Relaxed structures: NaBaNb2O6

In NaBaNb2O6, a fraction x of the Na atoms was replaced by Li. Every composition used one cell of 20 atoms with 2 of these sites, and the atoms and the lattice relaxed.

NaBaNb2O6 (P4/mmm), relaxed in PBEsol (Quantum ESPRESSO):
{"group": "P4/mmm", "cell": {"a": 5.67, "c": 4.021}, "sites": [["Ba", "1c", 0.5, 0.5, 0], ["Na", "1a", 0, 0, 0], ["Nb", "2e", 0, 0.5, 0.5], ["O", "2f", 0, 0.5, 0], ["O", "4k", 0.2517, 0.2517, 0.5]]}

NaBaNb2O6 (P4/mmm), relaxed in MS0 (VASP):
{"group": "P4/mmm", "cell": {"a": 5.688, "c": 4.036}, "sites": [["Ba", "1c", 0.5, 0.5, 0], ["Na", "1a", 0, 0, 0], ["Nb", "2e", 0, 0.5, 0.5], ["O", "2f", 0, 0.5, 0], ["O", "4k", 0.2513, 0.2513, 0.5]]}

NaLiBa2Nb4O12 (I4/mmm), unstable to distortion according to a learned potential, relaxed in PBEsol (VASP) (doubtful: two programs disagree under PBEsol):
{"group": "I4/mmm", "cell": {"a": 7.998, "c": 8.026}, "sites": [["Ba", "4c", 0, 0.5, 0], ["Li", "2a", 0, 0, 0], ["Na", "2b", 0, 0, 0.5], ["Nb", "8f", 0.25, 0.25, 0.25], ["O", "8h", 0.2368, 0.2368, 0], ["O", "16n", 0, 0.2516, 0.2611]]}

NaLiBa2Nb4O12 (I4/mmm), unstable to distortion according to a learned potential, relaxed in MS0 (VASP):
{"group": "I4/mmm", "cell": {"a": 8.027, "c": 8.061}, "sites": [["Ba", "4c", 0, 0.5, 0], ["Li", "2a", 0, 0, 0], ["Na", "2b", 0, 0, 0.5], ["Nb", "8f", 0.25, 0.25, 0.25], ["O", "8h", 0.2371, 0.2371, 0], ["O", "16n", 0, 0.2512, 0.2609]]}

LiBaNb2O6 (P4/mmm), relaxed in r2SCAN (VASP):
{"group": "P4/mmm", "cell": {"a": 5.68, "c": 4.032}, "sites": [["Ba", "1c", 0.5, 0.5, 0], ["Li", "1a", 0, 0, 0], ["Nb", "2e", 0, 0.5, 0.5], ["O", "2f", 0, 0.5, 0], ["O", "4k", 0.2509, 0.2509, 0.5]]}

LiBaNb2O6 (P4/mmm), relaxed in PBEsol (Quantum ESPRESSO):
{"group": "P4/mmm", "cell": {"a": 5.658, "c": 4.014}, "sites": [["Ba", "1c", 0.5, 0.5, 0], ["Li", "1a", 0, 0, 0], ["Nb", "2e", 0, 0.5, 0.5], ["O", "2f", 0, 0.5, 0], ["O", "4k", 0.2511, 0.2511, 0.5]]}

LiBaNb2O6 (P4/mmm), relaxed in MS0 (VASP):
{"group": "P4/mmm", "cell": {"a": 5.676, "c": 4.03}, "sites": [["Ba", "1c", 0.5, 0.5, 0], ["Li", "1a", 0, 0, 0], ["Nb", "2e", 0, 0.5, 0.5], ["O", "2f", 0, 0.5, 0], ["O", "4k", 0.2508, 0.2508, 0.5]]}
